Relaxed surfaces of NiTa2O6 (P42/mnm)

Miller indices refer to the conventional cell with roughly a = 4.7 Å, c = 9.1 Å. A slab's termination, or an adsorbate's site, needn't be the most stable one. Unless it was free, the lattice is the bulk crystal's, which may come from another functional.

A (110) slab with H added as an adsorbate (HNi12O72Ta24), relaxed in RPBE with the first 72 atoms held:
109
Lattice="9.1683 0 0 0 13.6534 0 0 0 24.5092" pbc="T T F"
O 1.563 -0.001 6.301
O 4.584 0.001 6.283
O 7.605 -0.001 6.301
O 1.563 6.826 6.3
O 4.584 6.827 6.283
O 7.605 6.826 6.3
Ta 3.014 0 7.431
Ta 6.154 0 7.431
O 2.95 2.103 7.399
O 6.218 2.103 7.399
O 0 2.178 7.41
O 0 4.651 7.413
O 2.951 4.723 7.397
O 6.217 4.723 7.397
Ta 3.014 6.826 7.431
Ta 6.154 6.826 7.431
O 2.95 8.93 7.399
O 6.218 8.93 7.399
O 0 9.005 7.41
O 0 11.478 7.413
O 2.951 11.55 7.397
O 6.217 11.55 7.397
Ni 0 6.824 7.468
Ni 0 13.65 7.469
Ni 4.584 3.414 7.617
Ni 4.584 10.24 7.618
Ta 1.562 3.413 7.747
Ta 7.606 3.413 7.747
Ta 1.562 10.24 7.747
Ta 7.606 10.24 7.747
O 4.584 -0.001 8.886
O 4.584 6.826 8.886
O 1.685 -0.001 9.018
O 7.483 -0.001 9.018
O 1.685 6.826 9.018
O 7.483 6.826 9.018
O 1.559 3.413 9.624
O 7.61 3.413 9.624
O 1.558 10.24 9.624
O 7.61 10.24 9.624
O 4.584 3.412 9.707
O 4.584 10.239 9.707
Ta 1.556 -0.001 11.005
Ta 7.613 -0.001 11.005
O 0 1.294 11.004
O 2.961 1.456 11.005
O 6.208 1.456 11.005
Ni 0 3.412 11.005
Ta 3.092 3.412 11.005
Ta 6.076 3.412 11.005
O 2.961 5.37 11.005
O 6.207 5.37 11.005
O 0 5.531 11.004
Ta 1.556 6.826 11.005
Ni 4.584 6.825 11.006
Ta 7.613 6.826 11.005
O 0 8.121 11.004
O 2.961 8.283 11.005
O 6.208 8.283 11.005
Ni 0 10.239 11.005
Ta 3.092 10.239 11.005
Ta 6.076 10.239 11.005
O 2.961 12.196 11.005
O 6.207 12.196 11.005
O 0 12.358 11.004
Ni 4.584 13.652 11.006
O 4.584 3.413 12.304
O 4.584 10.239 12.304
O 1.558 3.413 12.385
O 7.61 3.413 12.385
O 1.558 10.24 12.385
O 7.61 10.24 12.385
O 1.683 0.001 12.996
O 7.473 0 12.999
O 1.678 6.829 13.047
O 7.513 6.825 13.041
O 4.578 0.001 13.132
O 4.654 6.844 13.109
Ta 1.55 3.4 14.259
Ta 7.593 3.423 14.258
Ta 7.589 10.246 14.257
Ta 1.549 10.256 14.26
Ni 4.567 3.425 14.435
Ta 6.008 6.825 14.445
Ni 4.569 10.23 14.439
Ni 9.154 0.002 14.51
Ni 9.128 6.82 14.491
Ta 3.002 0.002 14.588
Ta 6.148 0.008 14.589
O 2.939 2.113 14.627
O 6.212 2.126 14.634
O 9.15 2.195 14.599
O 9.155 4.666 14.59
O 6.224 4.78 14.6
O 6.239 8.878 14.639
O 9.149 9 14.63
O 2.935 11.542 14.63
O 6.206 11.535 14.634
O 9.148 11.468 14.589
O 2.899 4.749 14.653
Ta 2.852 6.829 14.69
O 2.899 8.909 14.652
O 1.556 0.002 15.716
O 4.575 0.002 15.736
O 4.534 6.831 15.707
O 7.59 13.652 15.722
O 7.589 6.768 15.826
O 1.479 6.834 15.859
H 7.755 7.354 16.578
